Relaxed structures from a DFT study of CH3CH(CH3)NC(CH3)NC(CH2)CH3 adsorbed on Al-terminated θ-CuAl2(001)

They can include metastable forms and reference structures, such as a clean host or a free molecule. Learned potentials proposed many of the starting structures, and made any amorphous part.

A slab (Al80C8Cu30H15N2), relaxed in rev-vdW-DF2 with the first 60 atoms held:
135
Lattice="13.5152 0 0 0 13.5152 0 0 0 25" pbc="T T F"
Al 2.275 0.068 6
Al 5.474 0.428 6
Al 13.447 2.275 6
Al 3.131 2.635 6
Al 7.681 2.771 6
Al 10.88 3.131 6
Al 5.338 4.978 6
Al 8.537 5.338 6
Al 13.087 5.474 6
Al 2.771 5.834 6
Al 10.744 7.681 6
Al 0.428 8.041 6
Al 4.978 8.177 6
Al 8.177 8.537 6
Al 2.635 10.384 6
Al 5.834 10.744 6
Al 10.384 10.88 6
Al 0.068 11.24 6
Al 8.041 13.087 6
Al 11.24 13.447 6
Cu 0 0 7.218
Cu 9.461 1.352 7.218
Cu 5.406 2.703 7.218
Cu 1.352 4.055 7.218
Cu 10.812 5.406 7.218
Cu 6.758 6.758 7.218
Cu 2.703 8.109 7.218
Cu 12.164 9.461 7.218
Cu 8.109 10.812 7.218
Cu 4.055 12.164 7.218
Al 3.987 0.924 8.435
Al 7.186 1.284 8.435
Al 11.736 1.419 8.435
Al 1.419 1.779 8.435
Al 9.393 3.627 8.435
Al 12.591 3.987 8.435
Al 3.627 4.122 8.435
Al 6.826 4.482 8.435
Al 1.284 6.33 8.435
Al 4.482 6.69 8.435
Al 9.033 6.826 8.435
Al 12.232 7.186 8.435
Al 6.69 9.033 8.435
Al 9.889 9.393 8.435
Al 0.924 9.529 8.435
Al 4.122 9.889 8.435
Al 12.096 11.736 8.435
Al 1.779 12.096 8.435
Al 6.33 12.232 8.435
Al 9.529 12.591 8.435
Cu 0 0 9.653
Cu 9.461 1.352 9.653
Cu 5.406 2.703 9.653
Cu 1.352 4.055 9.653
Cu 10.812 5.406 9.653
Cu 6.758 6.758 9.653
Cu 2.703 8.109 9.653
Cu 12.164 9.461 9.653
Cu 8.109 10.812 9.653
Cu 4.055 12.164 9.653
Al 2.791 5.821 10.748
Al 2.276 0.112 10.766
Al 5.463 0.441 10.833
Al 7.672 2.78 10.807
Al 5.304 4.967 10.767
Al 8.528 5.317 10.804
Al 13.099 5.486 10.786
Al 10.729 7.681 10.82
Al 0.434 8.023 10.828
Al 8.188 8.522 10.812
Al 2.629 10.386 10.812
Al 5.826 10.717 10.81
Al 10.402 10.921 10.812
Al 0.105 11.239 10.803
Al 8.005 13.108 10.79
Al 11.249 13.476 10.811
Al 13.435 2.284 10.912
Al 3.118 2.654 10.868
Al 10.936 3.108 10.865
Al 4.967 8.159 10.868
Cu 0.002 0.021 12.121
Cu 9.476 1.365 12.118
Cu 1.391 4.062 12.06
Cu 10.816 5.391 12.137
Cu 6.701 6.743 12.139
Cu 2.717 8.084 12.141
Cu 12.178 9.448 12.142
Cu 8.112 10.807 12.12
Cu 4.07 12.157 12.113
Cu 5.325 2.715 12.182
Al 3.779 0.913 13.014
Al 4.336 6.308 13.003
Al 7.178 1.283 13.088
Al 9.291 3.651 13.052
Al 12.663 4.083 13.128
Al 6.825 4.465 13.057
Al 1.317 6.286 13.097
Al 8.999 6.832 13.093
Al 12.337 7.141 13.062
Al 6.646 9.045 13.088
Al 9.864 9.307 13.069
Al 0.982 9.63 13.076
Al 4.161 9.88 13.095
Al 12.066 11.716 13.061
Al 1.805 12.142 13.107
Al 6.364 12.303 13.072
Al 9.531 12.574 13.06
Al 1.312 1.816 13.257
Al 11.598 0.959 13.378
Al 3.384 3.818 13.573
N 0.777 2.664 14.9
C 12.876 3.115 14.984
C 11.902 1.932 15.109
H 10.908 2.316 15.405
H 5.625 4.31 15.43
N 2.944 3.326 15.459
H 5.255 1.771 15.593
H 11.64 4.717 15.75
C 1.699 2.969 15.833
H 12.231 1.241 15.911
C 12.586 4.217 16.016
H 13.372 4.991 16.024
C 5.012 4.438 16.338
H 4.516 5.418 16.281
C 4.702 1.941 16.531
C 4.005 3.304 16.502
H 3.978 1.12 16.649
H 12.453 3.838 17.045
H 5.7 4.441 17.197
C 1.339 2.799 17.293
H 5.423 1.892 17.362
H 0.325 2.404 17.378
H 3.525 3.468 17.477
H 2.013 2.058 17.749
H 1.417 3.729 17.878

A slab (Al80C8Cu30H15N2), relaxed in rev-vdW-DF2 with the first 60 atoms held:
135
Lattice="13.5152 0 0 0 13.5152 0 0 0 25" pbc="T T F"
Al 2.275 0.068 6
Al 5.474 0.428 6
Al 13.447 2.275 6
Al 3.131 2.635 6
Al 7.681 2.771 6
Al 10.88 3.131 6
Al 5.338 4.978 6
Al 8.537 5.338 6
Al 13.087 5.474 6
Al 2.771 5.834 6
Al 10.744 7.681 6
Al 0.428 8.041 6
Al 4.978 8.177 6
Al 8.177 8.537 6
Al 2.635 10.384 6
Al 5.834 10.744 6
Al 10.384 10.88 6
Al 0.068 11.24 6
Al 8.041 13.087 6
Al 11.24 13.447 6
Cu 0 0 7.218
Cu 9.461 1.352 7.218
Cu 5.406 2.703 7.218
Cu 1.352 4.055 7.218
Cu 10.812 5.406 7.218
Cu 6.758 6.758 7.218
Cu 2.703 8.109 7.218
Cu 12.164 9.461 7.218
Cu 8.109 10.812 7.218
Cu 4.055 12.164 7.218
Al 3.987 0.924 8.435
Al 7.186 1.284 8.435
Al 11.736 1.419 8.435
Al 1.419 1.779 8.435
Al 9.393 3.627 8.435
Al 12.591 3.987 8.435
Al 3.627 4.122 8.435
Al 6.826 4.482 8.435
Al 1.284 6.33 8.435
Al 4.482 6.69 8.435
Al 9.033 6.826 8.435
Al 12.232 7.186 8.435
Al 6.69 9.033 8.435
Al 9.889 9.393 8.435
Al 0.924 9.529 8.435
Al 4.122 9.889 8.435
Al 12.096 11.736 8.435
Al 1.779 12.096 8.435
Al 6.33 12.232 8.435
Al 9.529 12.591 8.435
Cu 0 0 9.653
Cu 9.461 1.352 9.653
Cu 5.406 2.703 9.653
Cu 1.352 4.055 9.653
Cu 10.812 5.406 9.653
Cu 6.758 6.758 9.653
Cu 2.703 8.109 9.653
Cu 12.164 9.461 9.653
Cu 8.109 10.812 9.653
Cu 4.055 12.164 9.653
Al 2.265 0.092 10.789
Al 5.542 0.418 10.831
Al 13.405 2.292 10.776
Al 3.126 2.633 10.787
Al 7.686 2.729 10.834
Al 10.856 3.141 10.847
Al 8.537 5.279 10.785
Al 13.099 5.505 10.805
Al 2.818 5.822 10.804
Al 10.735 7.688 10.825
Al 0.424 8.043 10.819
Al 4.985 8.182 10.818
Al 8.203 8.529 10.819
Al 2.609 10.401 10.801
Al 5.824 10.709 10.769
Al 10.374 10.893 10.802
Al 0.054 11.238 10.85
Al 11.207 13.413 10.779
Al 5.365 4.952 10.857
Al 8.064 13.106 10.908
Cu 9.462 1.378 12.103
Cu 1.37 4.071 12.105
Cu 10.828 5.4 12.136
Cu 6.772 6.749 12.135
Cu 2.716 8.114 12.124
Cu 12.162 9.487 12.136
Cu 8.12 10.823 12.125
Cu 4.074 12.198 12.117
Cu 13.491 13.482 12.111
Cu 5.47 2.651 12.186
Al 3.784 1.009 12.961
Al 11.758 1.434 13.017
Al 7.072 4.428 13.01
Al 11.846 11.81 13.044
Al 6.35 12.243 13.018
Al 1.306 1.806 13.128
Al 12.625 3.928 13.056
Al 3.651 4.131 13.085
Al 1.243 6.355 13.068
Al 4.474 6.623 13.087
Al 9.062 6.86 13.086
Al 12.276 7.2 13.092
Al 6.651 9.047 13.081
Al 9.883 9.367 13.108
Al 0.954 9.593 13.086
Al 4.17 9.899 13.063
Al 1.784 12.08 13.089
Al 9.677 3.602 13.422
Al 9.36 12.668 13.364
Al 7.383 1.615 13.507
N 6.782 13.392 14.505
H 4.801 0.368 14.838
C 8.195 13.331 15.027
N 8.493 1.252 15.148
C 5.668 0.108 15.492
C 9.652 3.303 15.497
H 5.184 11.491 15.589
C 9.528 1.857 15.677
H 8.735 3.851 15.755
H 10.901 0.178 15.851
H 6.004 2.243 15.868
H 10.517 3.735 16.014
H 7.917 11.474 16.072
C 5.22 12.371 16.252
C 8.39 12.45 16.256
C 10.648 1.118 16.363
C 5.842 1.307 16.426
H 11.545 1.75 16.402
H 9.453 12.256 16.448
H 4.204 12.531 16.645
H 4.92 1.428 17.015
H 6.679 1.177 17.126
H 5.875 12.135 17.101
H 7.955 12.88 17.174
H 10.369 0.871 17.402

A slab (Al80C8Cu30H15N2), relaxed in rev-vdW-DF2 with the first 60 atoms held:
135
Lattice="13.5152 0 0 0 13.5152 0 0 0 25" pbc="T T F"
Al 2.275 0.068 6
Al 5.474 0.428 6
Al 13.447 2.275 6
Al 3.131 2.635 6
Al 7.681 2.771 6
Al 10.88 3.131 6
Al 5.338 4.978 6
Al 8.537 5.338 6
Al 13.087 5.474 6
Al 2.771 5.834 6
Al 10.744 7.681 6
Al 0.428 8.041 6
Al 4.978 8.177 6
Al 8.177 8.537 6
Al 2.635 10.384 6
Al 5.834 10.744 6
Al 10.384 10.88 6
Al 0.068 11.24 6
Al 8.041 13.087 6
Al 11.24 13.447 6
Cu 0 0 7.218
Cu 9.461 1.352 7.218
Cu 5.406 2.703 7.218
Cu 1.352 4.055 7.218
Cu 10.812 5.406 7.218
Cu 6.758 6.758 7.218
Cu 2.703 8.109 7.218
Cu 12.164 9.461 7.218
Cu 8.109 10.812 7.218
Cu 4.055 12.164 7.218
Al 3.987 0.924 8.435
Al 7.186 1.284 8.435
Al 11.736 1.419 8.435
Al 1.419 1.779 8.435
Al 9.393 3.627 8.435
Al 12.591 3.987 8.435
Al 3.627 4.122 8.435
Al 6.826 4.482 8.435
Al 1.284 6.33 8.435
Al 4.482 6.69 8.435
Al 9.033 6.826 8.435
Al 12.232 7.186 8.435
Al 6.69 9.033 8.435
Al 9.889 9.393 8.435
Al 0.924 9.529 8.435
Al 4.122 9.889 8.435
Al 12.096 11.736 8.435
Al 1.779 12.096 8.435
Al 6.33 12.232 8.435
Al 9.529 12.591 8.435
Cu 0 0 9.653
Cu 9.461 1.352 9.653
Cu 5.406 2.703 9.653
Cu 1.352 4.055 9.653
Cu 10.812 5.406 9.653
Cu 6.758 6.758 9.653
Cu 2.703 8.109 9.653
Cu 12.164 9.461 9.653
Cu 8.109 10.812 9.653
Cu 4.055 12.164 9.653
Al 5.492 0.424 10.777
Al 13.451 2.273 10.78
Al 7.694 2.79 10.802
Al 10.908 3.119 10.805
Al 5.294 4.982 10.776
Al 8.544 5.326 10.797
Al 13.121 5.488 10.819
Al 2.777 5.811 10.782
Al 10.736 7.68 10.824
Al 0.435 8.042 10.834
Al 4.973 8.199 10.819
Al 8.187 8.535 10.828
Al 2.616 10.412 10.799
Al 5.81 10.735 10.814
Al 10.38 10.87 10.818
Al 0.1 11.23 10.806
Al 8.024 13.083 10.823
Al 11.218 13.396 10.782
Al 3.134 2.635 10.925
Al 2.258 0.107 10.96
Cu 9.444 1.34 12.125
Cu 5.412 2.739 12.112
Cu 10.831 5.398 12.129
Cu 6.748 6.779 12.114
Cu 2.705 8.11 12.108
Cu 12.172 9.434 12.126
Cu 8.092 10.805 12.137
Cu 4.022 12.209 12.134
Cu 13.476 13.461 12.07
Cu 1.424 4.009 12.198
Al 11.706 1.416 13.048
Al 6.901 4.488 13.002
Al 4.409 6.509 12.961
Al 0.985 9.669 13.044
Al 4.09 0.957 13.13
Al 7.151 1.243 13.075
Al 9.365 3.632 13.092
Al 12.584 3.934 13.066
Al 1.314 6.314 13.107
Al 9.037 6.849 13.087
Al 12.338 7.142 13.076
Al 6.554 9.072 13.069
Al 9.878 9.337 13.091
Al 4.067 9.928 13.123
Al 12.066 11.706 13.081
Al 6.316 12.264 13.094
Al 9.585 12.559 13.086
Al 0.985 1.821 13.282
Al 1.802 12.173 13.372
Al 3.67 4.016 13.473
N 3.22 1.585 14.7
C 1.817 1.105 15.025
C 1.743 13.107 15.154
H 6.016 5.661 15.341
N 4.025 3.617 15.414
H 0.765 12.826 15.586
C 3.767 2.359 15.697
H 3.526 6.32 15.741
H 2.523 12.722 15.842
H 0.057 1.632 16.141
H 1.255 2.937 16.132
H 6.642 4.145 16.057
C 1.137 1.841 16.191
C 5.961 4.995 16.218
C 4.53 4.524 16.472
C 3.56 5.694 16.647
H 2.54 5.336 16.852
H 3.694 0.684 17.024
C 4.03 1.725 17.04
H 6.324 5.566 17.086
H 1.475 1.499 17.186
H 5.116 1.731 17.232
H 4.54 3.963 17.416
H 3.884 6.326 17.487
H 3.537 2.247 17.874

A slab (Al80C8Cu30H15N2), relaxed in rev-vdW-DF2 with the first 60 atoms held:
135
Lattice="13.5152 0 0 0 13.5152 0 0 0 25" pbc="T T F"
Al 2.275 0.068 6
Al 5.474 0.428 6
Al 13.447 2.275 6
Al 3.131 2.635 6
Al 7.681 2.771 6
Al 10.88 3.131 6
Al 5.338 4.978 6
Al 8.537 5.338 6
Al 13.087 5.474 6
Al 2.771 5.834 6
Al 10.744 7.681 6
Al 0.428 8.041 6
Al 4.978 8.177 6
Al 8.177 8.537 6
Al 2.635 10.384 6
Al 5.834 10.744 6
Al 10.384 10.88 6
Al 0.068 11.24 6
Al 8.041 13.087 6
Al 11.24 13.447 6
Cu 0 0 7.218
Cu 9.461 1.352 7.218
Cu 5.406 2.703 7.218
Cu 1.352 4.055 7.218
Cu 10.812 5.406 7.218
Cu 6.758 6.758 7.218
Cu 2.703 8.109 7.218
Cu 12.164 9.461 7.218
Cu 8.109 10.812 7.218
Cu 4.055 12.164 7.218
Al 3.987 0.924 8.435
Al 7.186 1.284 8.435
Al 11.736 1.419 8.435
Al 1.419 1.779 8.435
Al 9.393 3.627 8.435
Al 12.591 3.987 8.435
Al 3.627 4.122 8.435
Al 6.826 4.482 8.435
Al 1.284 6.33 8.435
Al 4.482 6.69 8.435
Al 9.033 6.826 8.435
Al 12.232 7.186 8.435
Al 6.69 9.033 8.435
Al 9.889 9.393 8.435
Al 0.924 9.529 8.435
Al 4.122 9.889 8.435
Al 12.096 11.736 8.435
Al 1.779 12.096 8.435
Al 6.33 12.232 8.435
Al 9.529 12.591 8.435
Cu 0 0 9.653
Cu 9.461 1.352 9.653
Cu 5.406 2.703 9.653
Cu 1.352 4.055 9.653
Cu 10.812 5.406 9.653
Cu 6.758 6.758 9.653
Cu 2.703 8.109 9.653
Cu 12.164 9.461 9.653
Cu 8.109 10.812 9.653
Cu 4.055 12.164 9.653
Al 2.275 0.082 10.819
Al 5.518 0.408 10.812
Al 13.425 2.289 10.811
Al 3.118 2.622 10.812
Al 7.703 2.803 10.795
Al 10.89 3.146 10.816
Al 5.31 4.985 10.81
Al 8.546 5.348 10.831
Al 13.076 5.501 10.781
Al 0.414 8.012 10.764
Al 4.98 8.182 10.813
Al 8.213 8.537 10.764
Al 2.618 10.379 10.831
Al 5.835 10.707 10.804
Al 0.081 11.234 10.783
Al 8.074 13.078 10.813
Al 2.753 5.843 10.865
Al 10.752 7.702 10.867
Al 10.393 10.898 10.916
Al 11.22 13.397 10.877
Cu 12.175 9.44 12.044
Cu 13.494 0.002 12.141
Cu 9.481 1.341 12.127
Cu 5.405 2.695 12.121
Cu 1.343 4.095 12.133
Cu 6.745 6.74 12.11
Cu 2.681 8.095 12.143
Cu 8.134 10.805 12.121
Cu 4.047 12.143 12.142
Cu 10.815 5.485 12.168
Al 0.964 6.438 13.031
Al 9.014 7.028 13.016
Al 3.91 0.94 13.07
Al 7.175 1.272 13.063
Al 11.773 1.557 13.055
Al 1.435 1.803 13.092
Al 9.389 3.644 13.1
Al 12.588 4.041 13.109
Al 3.641 4.161 13.088
Al 6.893 4.448 13.073
Al 4.471 6.647 13.096
Al 6.753 9 13.118
Al 0.889 9.511 13.084
Al 4.238 9.824 13.076
Al 1.74 12.007 13.066
Al 6.32 12.258 13.062
Al 12.226 11.652 13.154
Al 9.933 9.493 13.271
Al 9.104 12.711 13.366
Al 11.99 7.41 13.453
N 10.816 9.995 14.916
C 11.249 11.416 15.005
C 10.047 12.371 15.109
N 11.469 7.804 15.298
H 11.78 5.784 15.393
H 10.41 13.363 15.437
C 11.184 9.029 15.781
H 12.772 12.72 15.798
H 9.409 6.119 15.894
H 9.338 12.017 15.884
H 13.147 11.005 16.046
C 12.327 11.743 16.048
C 11.523 6.571 16.131
C 10.163 6.153 16.696
H 0.079 6.909 16.703
H 10.241 5.144 17.129
H 11.934 11.835 17.076
C 12.662 6.54 17.156
C 11.207 9.319 17.263
H 12.829 5.5 17.475
H 9.791 6.825 17.482
H 10.643 10.232 17.474
H 12.23 9.433 17.653
H 10.737 8.498 17.813
H 12.451 7.133 18.055
